Relaxed structures: ZnAlAsSe

Biaxial strain was applied to ZnAlAsSe in the (0001) plane. Positive strain is tensile. Indices refer to the conventional cell of the ordered crystal (R3m). The atoms and the rest of the lattice relaxed, so that the only stress is the imposed one.

ZnAlAsSe (R3m), relaxed in PBEsol+D3 (GPAW):
{"group": "R3m", "cell": {"a": 3.973, "c": 19.37}, "sites": [["Al", "3a", 0, 0, 0.5038], ["As", "3a", 0, 0, 0.877], ["Se", "3a", 0, 0, 0.3786], ["Zn", "3a", 0, 0, 0.0007]]}

ZnAlAsSe (R3m), -0.5% biaxial strain in the (0001) plane, relaxed in r2SCAN (VASP):
{"group": "R3m", "cell": {"a": 3.989, "c": 19.671}, "sites": [["Al", "3a", 0, 0, 0.5038], ["As", "3a", 0, 0, 0.8768], ["Se", "3a", 0, 0, 0.3798], ["Zn", "3a", 0, 0, 0.9998]]}

ZnAlAsSe (R3m), -0.5% biaxial strain in the (0001) plane, relaxed in PBEsol (Quantum ESPRESSO):
{"group": "R3m", "cell": {"a": 3.98, "c": 19.619}, "sites": [["Al", "3a", 0, 0, 0.5036], ["As", "3a", 0, 0, 0.8772], ["Se", "3a", 0, 0, 0.3791], ["Zn", "3a", 0, 0, 0.0003]]}

ZnAlAsSe (R3m), -0.5% biaxial strain in the (0001) plane, relaxed in BEEF-vdW (VASP):
{"group": "R3m", "cell": {"a": 4.051, "c": 19.998}, "sites": [["Al", "3a", 0, 0, 0.5037], ["As", "3a", 0, 0, 0.8764], ["Se", "3a", 0, 0, 0.3804], ["Zn", "3a", 0, 0, 0.9996]]}

ZnAlAsSe (R3m), -0.5% biaxial strain in the (0001) plane, relaxed in PBEsol+D3 (GPAW):
{"group": "R3m", "cell": {"a": 3.954, "c": 19.43}, "sites": [["Al", "3a", 0, 0, 0.4964], ["As", "3a", 0, 0, 0.1227], ["Se", "3a", 0, 0, 0.6212], ["Zn", "3a", 0, 0, 0.9996]]}

ZnAlAsSe (R3m), -1% biaxial strain in the (0001) plane, relaxed in r2SCAN (VASP):
{"group": "R3m", "cell": {"a": 3.969, "c": 19.725}, "sites": [["Al", "3a", 0, 0, 0.4964], ["As", "3a", 0, 0, 0.123], ["Se", "3a", 0, 0, 0.6201], ["Zn", "3a", 0, 0, 0.0004]]}

ZnAlAsSe (R3m), -1% biaxial strain in the (0001) plane, relaxed in PBEsol (Quantum ESPRESSO):
{"group": "R3m", "cell": {"a": 3.96, "c": 19.678}, "sites": [["Al", "3a", 0, 0, 0.4966], ["As", "3a", 0, 0, 0.1226], ["Se", "3a", 0, 0, 0.6207], ["Zn", "3a", 0, 0, 0]]}

ZnAlAsSe (R3m), -1% biaxial strain in the (0001) plane, relaxed in BEEF-vdW (VASP):
{"group": "R3m", "cell": {"a": 4.031, "c": 20.049}, "sites": [["Al", "3a", 0, 0, 0.5035], ["As", "3a", 0, 0, 0.8766], ["Se", "3a", 0, 0, 0.3805], ["Zn", "3a", 0, 0, 0.9994]]}

ZnAlAsSe (R3m), -1% biaxial strain in the (0001) plane, relaxed in PBEsol+D3 (GPAW):
{"group": "R3m", "cell": {"a": 3.934, "c": 19.492}, "sites": [["Al", "3a", 0, 0, 0.4966], ["As", "3a", 0, 0, 0.1225], ["Se", "3a", 0, 0, 0.621], ["Zn", "3a", 0, 0, 0.9998]]}

ZnAlAsSe (R3m), -1.5% biaxial strain in the (0001) plane, relaxed in r2SCAN (VASP):
{"group": "R3m", "cell": {"a": 3.949, "c": 19.783}, "sites": [["Al", "3a", 0, 0, 0.5034], ["As", "3a", 0, 0, 0.8772], ["Se", "3a", 0, 0, 0.3801], ["Zn", "3a", 0, 0, 0.9994]]}

ZnAlAsSe (R3m), -1.5% biaxial strain in the (0001) plane, relaxed in PBEsol (Quantum ESPRESSO):
{"group": "R3m", "cell": {"a": 3.94, "c": 19.737}, "sites": [["Al", "3a", 0, 0, 0.5031], ["As", "3a", 0, 0, 0.8776], ["Se", "3a", 0, 0, 0.3795], ["Zn", "3a", 0, 0, 0.9998]]}

ZnAlAsSe (R3m), -1.5% biaxial strain in the (0001) plane, relaxed in BEEF-vdW (VASP):
{"group": "R3m", "cell": {"a": 4.01, "c": 20.102}, "sites": [["Al", "3a", 0, 0, 0.4966], ["As", "3a", 0, 0, 0.1232], ["Se", "3a", 0, 0, 0.6193], ["Zn", "3a", 0, 0, 0.0007]]}

ZnAlAsSe (R3m), -1.5% biaxial strain in the (0001) plane, relaxed in PBEsol+D3 (GPAW):
{"group": "R3m", "cell": {"a": 3.914, "c": 19.555}, "sites": [["Al", "3a", 0, 0, 0.5031], ["As", "3a", 0, 0, 0.8778], ["Se", "3a", 0, 0, 0.3792], ["Zn", "3a", 0, 0, 0.9999]]}

ZnAlAsSe (R3m), -1.5% biaxial strain in the (0001) plane, other dimensions held, relaxed in r2SCAN (VASP):
{"group": "R3m", "cell": {"a": 3.949, "c": 19.62}, "sites": [["Al", "3a", 0, 0, 0.5036], ["As", "3a", 0, 0, 0.877], ["Se", "3a", 0, 0, 0.3799], ["Zn", "3a", 0, 0, 0.9997]]}

ZnAlAsSe (R3m), -1.5% biaxial strain in the (0001) plane, other dimensions held, relaxed in PBEsol (Quantum ESPRESSO):
{"group": "R3m", "cell": {"a": 3.94, "c": 19.561}, "sites": [["Al", "3a", 0, 0, 0.5034], ["As", "3a", 0, 0, 0.8774], ["Se", "3a", 0, 0, 0.3792], ["Zn", "3a", 0, 0, 0.0001]]}

ZnAlAsSe (R3m), -1.5% biaxial strain in the (0001) plane, other dimensions held, relaxed in BEEF-vdW (VASP):
{"group": "R3m", "cell": {"a": 4.01, "c": 19.948}, "sites": [["Al", "3a", 0, 0, 0.4965], ["As", "3a", 0, 0, 0.1234], ["Se", "3a", 0, 0, 0.6195], ["Zn", "3a", 0, 0, 0.0005]]}

ZnAlAsSe (R3m), -1.5% biaxial strain in the (0001) plane, other dimensions held, relaxed in PBEsol+D3 (GPAW):
{"group": "R3m", "cell": {"a": 3.914, "c": 19.37}, "sites": [["Al", "3a", 0, 0, 0.5034], ["As", "3a", 0, 0, 0.8775], ["Se", "3a", 0, 0, 0.3789], ["Zn", "3a", 0, 0, 0.0003]]}
